Relaxed structures from a DFT study of MoO(NH)(OH)Cl adsorbed on Mo/N-terminated β-Mo2N(001)

They can include metastable forms and reference structures, such as a clean host or a free molecule. Learned potentials proposed many of the starting structures, and made any amorphous part.

A slab (ClH2Mo73N37O2), relaxed in rev-vdW-DF2 with the first 72 atoms held:
115
Lattice="12.0037 0 0 -3.0009 9.0027 0 0 0 25" pbc="T T F"
Mo 1.511 1.5 6
Mo 7.512 1.5 6
Mo -1.49 4.501 6
Mo 4.511 4.501 6
Mo 1.51 7.502 6
Mo 7.512 7.502 6
N 0.01 0 6.094
N 6.012 0 6.094
N 3.011 3.001 6.094
N 9.013 3.001 6.094
N 0.01 6.002 6.094
N 6.012 6.002 6.094
Mo 4.511 1.5 6.189
Mo 10.513 1.5 6.189
Mo 1.511 4.501 6.189
Mo 7.512 4.501 6.189
Mo -1.49 7.502 6.189
Mo 4.511 7.502 6.189
Mo 3.011 0 7.997
Mo 9.013 0 7.997
Mo 0.01 3.001 7.997
Mo 6.012 3.001 7.997
Mo 3.011 6.002 7.997
Mo 9.013 6.002 7.997
N 1.511 1.5 8.091
N 7.512 1.5 8.091
N -1.49 4.501 8.091
N 4.511 4.501 8.091
N 1.51 7.502 8.091
N 7.512 7.502 8.091
Mo 0.01 0 8.185
Mo 6.012 0 8.185
Mo 3.011 3.001 8.185
Mo 9.013 3.001 8.185
Mo 0.01 6.002 8.185
Mo 6.012 6.002 8.185
Mo 4.511 1.5 9.993
Mo 10.513 1.5 9.993
Mo 1.511 4.501 9.993
Mo 7.512 4.501 9.993
Mo -1.49 7.502 9.993
Mo 4.511 7.502 9.993
N 3.011 0 10.088
N 9.013 0 10.088
N 0.01 3.001 10.088
N 6.012 3.001 10.088
N 3.011 6.002 10.088
N 9.013 6.002 10.088
Mo 1.511 1.5 10.182
Mo 7.512 1.5 10.182
Mo -1.49 4.501 10.182
Mo 4.511 4.501 10.182
Mo 1.51 7.502 10.182
Mo 7.512 7.502 10.182
Mo 0.01 0 11.99
Mo 6.012 0 11.99
Mo 3.011 3.001 11.99
Mo 9.013 3.001 11.99
Mo 0.01 6.002 11.99
Mo 6.012 6.002 11.99
N 4.511 1.5 12.084
N 10.513 1.5 12.084
N 1.511 4.501 12.084
N 7.512 4.501 12.084
N -1.49 7.502 12.084
N 4.511 7.502 12.084
Mo 3.011 0 12.178
Mo 9.013 0 12.178
Mo 0.01 3.001 12.178
Mo 6.012 3.001 12.178
Mo 3.011 6.002 12.178
Mo 9.013 6.002 12.178
N 5.999 0.01 14.044
N 9.017 3 14.041
N 0.019 6.003 14.043
N 6.011 6.008 14.035
N -2.975 8.993 14.049
Mo 7.515 1.52 14.116
N 3.017 3.005 14.057
Mo -1.493 4.491 14.09
Mo 7.493 7.489 14.136
Mo 1.518 1.498 14.161
Mo 4.542 4.513 14.164
Mo -1.454 7.532 14.246
Mo 1.505 7.508 14.151
Mo 4.48 1.482 14.255
Mo 10.507 1.482 14.252
Mo 1.513 4.499 14.255
Mo 7.517 4.495 14.259
Mo 4.513 7.516 14.255
Mo 0.01 0.04 16.036
Mo 9.011 0.006 15.96
Mo 0.016 3.005 15.964
Mo 2.961 2.994 16.05
Mo 0.055 6.019 16.038
Mo 2.991 5.998 15.968
Mo 0.003 9.001 15.968
Mo 3 8.957 16.034
Mo 6.024 3.021 16.086
Mo 6.059 5.939 16.14
Mo 8.992 5.982 16.079
N 7.49 1.45 16.22
Mo 8.95 3.036 16.198
N -1.415 4.492 16.196
N 7.495 7.567 16.249
N 4.442 4.517 16.267
N 1.513 1.488 16.36
N 1.499 7.516 16.354
Mo 7.691 4.568 18.044
O 8.918 5.937 18.072
N 8.882 3.066 18.178
O 6.087 5.911 18.24
Cl 5.844 2.915 18.584
H 5.28 5.527 18.629
H 9.123 2.416 18.931

A slab (ClH2Mo73N37O2), relaxed in rev-vdW-DF2 with the first 72 atoms held:
115
Lattice="12.0037 0 0 -3.0009 9.0027 0 0 0 25" pbc="T T F"
Mo 1.511 1.5 6
Mo 7.512 1.5 6
Mo -1.49 4.501 6
Mo 4.511 4.501 6
Mo 1.51 7.502 6
Mo 7.512 7.502 6
N 0.01 0 6.094
N 6.012 0 6.094
N 3.011 3.001 6.094
N 9.013 3.001 6.094
N 0.01 6.002 6.094
N 6.012 6.002 6.094
Mo 4.511 1.5 6.188
Mo 10.513 1.5 6.188
Mo 1.511 4.501 6.188
Mo 7.512 4.501 6.188
Mo -1.49 7.502 6.188
Mo 4.511 7.502 6.188
Mo 3.011 0 7.997
Mo 9.013 0 7.997
Mo 0.01 3.001 7.997
Mo 6.012 3.001 7.997
Mo 3.011 6.002 7.997
Mo 9.013 6.002 7.997
N 1.511 1.5 8.091
N 7.512 1.5 8.091
N -1.49 4.501 8.091
N 4.511 4.501 8.091
N 1.51 7.502 8.091
N 7.512 7.502 8.091
Mo 0.01 0 8.185
Mo 6.012 0 8.185
Mo 3.011 3.001 8.185
Mo 9.013 3.001 8.185
Mo 0.01 6.002 8.185
Mo 6.012 6.002 8.185
Mo 4.511 1.5 9.993
Mo 10.513 1.5 9.993
Mo 1.511 4.501 9.993
Mo 7.512 4.501 9.993
Mo -1.49 7.502 9.993
Mo 4.511 7.502 9.993
N 3.011 0 10.088
N 9.013 0 10.088
N 0.01 3.001 10.088
N 6.012 3.001 10.088
N 3.011 6.002 10.088
N 9.013 6.002 10.088
Mo 1.511 1.5 10.182
Mo 7.512 1.5 10.182
Mo -1.49 4.501 10.182
Mo 4.511 4.501 10.182
Mo 1.51 7.502 10.182
Mo 7.512 7.502 10.182
Mo 0.01 0 11.99
Mo 6.012 0 11.99
Mo 3.011 3.001 11.99
Mo 9.013 3.001 11.99
Mo 0.01 6.002 11.99
Mo 6.012 6.002 11.99
N 4.511 1.5 12.084
N 10.513 1.5 12.084
N 1.511 4.501 12.084
N 7.512 4.501 12.084
N -1.49 7.502 12.084
N 4.511 7.502 12.084
Mo 3.011 0 12.178
Mo 9.013 0 12.178
Mo 0.01 3.001 12.178
Mo 6.012 3.001 12.178
Mo 3.011 6.002 12.178
Mo 9.013 6.002 12.178
N 3.01 3.006 14.028
N 6.027 5.993 14.044
N 3.019 8.998 14.043
N 0.008 0.002 14.052
Mo 1.525 1.513 14.13
Mo 7.508 1.478 14.119
N 9.016 3.001 14.052
Mo 4.489 4.5 14.103
N 0 6.02 14.053
Mo -1.496 4.504 14.157
Mo 7.546 4.522 14.249
Mo 1.516 7.532 14.16
Mo 7.52 7.497 14.157
Mo 4.498 1.507 14.259
Mo 10.51 1.494 14.26
Mo 1.516 4.526 14.251
Mo -1.514 7.485 14.257
Mo 4.51 7.479 14.252
Mo 9.03 0 15.97
Mo 0.002 2.993 15.966
Mo 9.058 3.012 16.044
Mo -0.001 5.946 16.04
Mo 3.01 6.01 15.965
Mo 6.027 6.026 16.035
Mo 9.017 5.997 15.97
Mo 8.971 8.978 16.046
Mo 3.043 0.034 16.094
Mo 5.956 0.028 16.121
Mo 6.003 2.962 16.129
N 1.438 1.501 16.238
N 7.583 1.469 16.22
Mo 3.051 2.956 16.16
N 4.495 4.572 16.221
N 1.487 7.448 16.272
N -1.498 4.502 16.362
N 7.522 7.479 16.357
Mo 4.478 1.657 18.035
O 3.079 2.875 18.131
N 5.95 2.856 18.134
O 3.111 0.076 18.208
H 0.484 8.253 18.568
Cl 3.111 8.808 18.608
H 6.677 3.087 18.816

A slab (ClH2Mo73N37O2), relaxed in rev-vdW-DF2 with the first 72 atoms held:
115
Lattice="12.0037 0 0 -3.0009 9.0027 0 0 0 25" pbc="T T F"
Mo 1.511 1.5 6
Mo 7.512 1.5 6
Mo -1.49 4.501 6
Mo 4.511 4.501 6
Mo 1.51 7.502 6
Mo 7.512 7.502 6
N 0.01 0 6.094
N 6.012 0 6.094
N 3.011 3.001 6.094
N 9.013 3.001 6.094
N 0.01 6.002 6.094
N 6.012 6.002 6.094
Mo 4.511 1.5 6.188
Mo 10.513 1.5 6.188
Mo 1.511 4.501 6.188
Mo 7.512 4.501 6.188
Mo -1.49 7.502 6.188
Mo 4.511 7.502 6.188
Mo 3.011 0 7.997
Mo 9.013 0 7.997
Mo 0.01 3.001 7.997
Mo 6.012 3.001 7.997
Mo 3.011 6.002 7.997
Mo 9.013 6.002 7.997
N 1.511 1.5 8.091
N 7.512 1.5 8.091
N -1.49 4.501 8.091
N 4.511 4.501 8.091
N 1.51 7.502 8.091
N 7.512 7.502 8.091
Mo 0.01 0 8.185
Mo 6.012 0 8.185
Mo 3.011 3.001 8.185
Mo 9.013 3.001 8.185
Mo 0.01 6.002 8.185
Mo 6.012 6.002 8.185
Mo 4.511 1.5 9.993
Mo 10.513 1.5 9.993
Mo 1.511 4.501 9.993
Mo 7.512 4.501 9.993
Mo -1.49 7.502 9.993
Mo 4.511 7.502 9.993
N 3.011 0 10.088
N 9.013 0 10.088
N 0.01 3.001 10.088
N 6.012 3.001 10.088
N 3.011 6.002 10.088
N 9.013 6.002 10.088
Mo 1.511 1.5 10.182
Mo 7.512 1.5 10.182
Mo -1.49 4.501 10.182
Mo 4.511 4.501 10.182
Mo 1.51 7.502 10.182
Mo 7.512 7.502 10.182
Mo 0.01 0 11.99
Mo 6.012 0 11.99
Mo 3.011 3.001 11.99
Mo 9.013 3.001 11.99
Mo 0.01 6.002 11.99
Mo 6.012 6.002 11.99
N 4.511 1.5 12.084
N 10.513 1.5 12.084
N 1.511 4.501 12.084
N 7.512 4.501 12.084
N -1.49 7.502 12.084
N 4.511 7.502 12.084
Mo 3.011 0 12.178
Mo 9.013 0 12.178
Mo 0.01 3.001 12.178
Mo 6.012 3.001 12.178
Mo 3.011 6.002 12.178
Mo 9.013 6.002 12.178
N 0.004 0 14.038
N 8.999 3.009 14.043
N 0.015 5.995 14.037
N 6.007 6 14.05
N 3.014 9 14.049
N 3.021 2.98 14.052
Mo -1.47 4.507 14.105
Mo 1.494 7.492 14.123
Mo 7.515 7.531 14.117
Mo 1.501 1.464 14.162
Mo 7.503 1.505 14.156
Mo 4.516 4.498 14.158
Mo 7.476 4.475 14.246
Mo 4.538 1.52 14.256
Mo 10.517 1.518 14.254
Mo 1.512 4.486 14.254
Mo -1.478 7.503 14.266
Mo 4.517 7.508 14.257
Mo 6.059 0.019 16.042
Mo 9 0.003 15.971
Mo 0.008 3.002 15.959
Mo 3.013 3.047 16.038
Mo 6.015 3.012 15.968
Mo 9.007 2.959 16.033
Mo 3.024 6.013 15.965
Mo 5.976 5.989 16.042
Mo 9.012 6.021 16.093
Mo -2.903 8.959 16.149
Mo 0.009 8.985 16.074
N 10.521 4.435 16.22
Mo -0.047 6.058 16.187
N 1.577 7.496 16.22
N 7.439 7.545 16.223
N 1.522 1.556 16.273
N 7.501 1.522 16.358
N 4.516 4.498 16.358
Mo -1.524 7.337 18.039
N 9.069 6.091 18.091
O -0.074 6.149 18.155
O -2.867 8.963 18.259
Cl 3.16 0.146 18.555
H 0.517 0.777 18.629
H 8.658 5.519 18.836
